Relaxed structures: V3ZnN2

In V3ZnN2, every Zn atom was replaced by Co, Cd or Hg. Each began in the structure of V3ZnN2, and the atoms and the lattice relaxed within its symmetry.

V3ZnN2 (P63/mmc), relaxed in PBEsol (Quantum ESPRESSO):
{"group": "P6_3/mmc", "cell": {"a": 2.84, "c": 17.768}, "sites": [["N", "4f", "1/3", "2/3", 0.5684], ["V", "2a", 0, 0, 0], ["V", "4f", "1/3", "2/3", 0.1283], ["Zn", "2b", 0, 0, 0.25]]}

V3CoN2 (P63/mmc), spin-polarized, relaxed in PBEsol (Quantum ESPRESSO):
{"group": "P6_3/mmc", "cell": {"a": 2.802, "c": 17.148}, "sites": [["Co", "2b", 0, 0, 0.25], ["N", "4f", "1/3", "2/3", 0.5713], ["V", "2a", 0, 0, 0], ["V", "4f", "1/3", "2/3", 0.1361]]}

V3CdN2 (P63/mmc), relaxed in PBEsol (Quantum ESPRESSO):
{"group": "P6_3/mmc", "cell": {"a": 2.88, "c": 18.583}, "sites": [["Cd", "2b", 0, 0, 0.25], ["N", "4f", "1/3", "2/3", 0.5651], ["V", "2a", 0, 0, 0], ["V", "4f", "1/3", "2/3", 0.1209]]}

V3HgN2 (P63/mmc), relaxed in PBEsol (Quantum ESPRESSO):
{"group": "P6_3/mmc", "cell": {"a": 2.9, "c": 18.405}, "sites": [["Hg", "2b", 0, 0, 0.25], ["N", "4f", "1/3", "2/3", 0.5655], ["V", "2a", 0, 0, 0], ["V", "4f", "1/3", "2/3", 0.1213]]}

V3CoN2 (P63/mmc), held on the lattice of V3ZnN2, spin-polarized, relaxed in r2SCAN (VASP) (doubtful):
{"group": "P6_3/mmc", "cell": {"a": 2.859, "c": 17.931}, "sites": [["Co", "2b", 0, 0, 0.25], ["N", "4f", "1/3", "2/3", 0.5705], ["V", "2a", 0, 0, 0], ["V", "4f", "1/3", "2/3", 0.1348]]}

V3CoN2 (P63/mmc), held on the lattice of V3ZnN2, spin-polarized, relaxed in PBEsol (Quantum ESPRESSO):
{"group": "P6_3/mmc", "cell": {"a": 2.84, "c": 17.769}, "sites": [["Co", "2b", 0, 0, 0.25], ["N", "4f", "1/3", "2/3", 0.5702], ["V", "2a", 0, 0, 0], ["V", "4f", "1/3", "2/3", 0.1332]]}
